Relaxed surfaces of LiGeZn (P-6m2)

Miller indices refer to the conventional cell with roughly a = 4.3 Å, c = 9.3 Å. A slab's termination, or an adsorbate's site, needn't be the most stable one. Unless it was free, the lattice is the bulk crystal's, which may come from another functional.

A (0001) slab (6 Ge, 6 Li and 6 Zn atoms), relaxed in r2SCAN with the first 9 atoms held:
18
Lattice="4.227 0 0 -2.1135 3.6607 0 0 0 31.5904" pbc="T T F"
Li 0 0 12.081
Zn 2.114 1.22 13.641
Ge 0 2.44 13.641
Li 0 0 15.2
Zn 0 2.44 16.39
Ge 2.114 1.22 17.053
Li 0 0 18.321
Ge 2.114 1.22 19.589
Zn 0 2.44 20.251
Zn 0 2.44 7.396
Ge 2.114 1.22 7.655
Li 0 0 8.94
Ge 2.114 1.22 10.204
Zn 0 2.44 10.915
Li 0 0 21.359
Zn 2.114 1.22 23.045
Ge 0 2.44 23.007
Li 0 0 24.231

A (0001) slab (12 Ge, 12 Li and 12 Zn atoms), relaxed in r2SCAN with the first 22 atoms held:
36
Lattice="4.227 0 0 0 7.3214 0 0 0 32.7806" pbc="T T F"
Ge 2.114 1.22 11.419
Ge 0 4.881 11.419
Zn 0 2.44 12.081
Zn 2.114 6.101 12.081
Li 0 0 13.271
Li 2.114 3.661 13.271
Zn 2.114 1.22 14.831
Ge 0 2.44 14.831
Zn 0 4.881 14.831
Ge 2.114 6.101 14.831
Li 0 0 16.39
Li 2.114 3.661 16.39
Zn 0 2.44 17.58
Zn 2.114 6.101 17.58
Ge 2.114 1.22 18.243
Ge 0 4.881 18.243
Li 0 0 19.511
Li 2.114 3.661 19.511
Ge 2.114 1.22 20.779
Ge 0 4.881 20.779
Zn 0 2.44 21.441
Zn 2.114 6.101 21.441
Li 0 7.294 7.574
Zn 0 2.486 8.534
Ge 2.114 1.231 8.738
Zn 2.114 6.075 8.69
Ge 0 4.884 8.816
Li 2.114 3.647 10.156
Li 0 0.007 10.358
Li 2.114 3.65 22.592
Li 0 0.018 22.762
Ge 0 2.442 24.144
Ge 2.114 6.089 24.072
Zn 0 4.905 24.18
Zn 2.114 1.174 24.382
Li 2.114 3.71 25.435
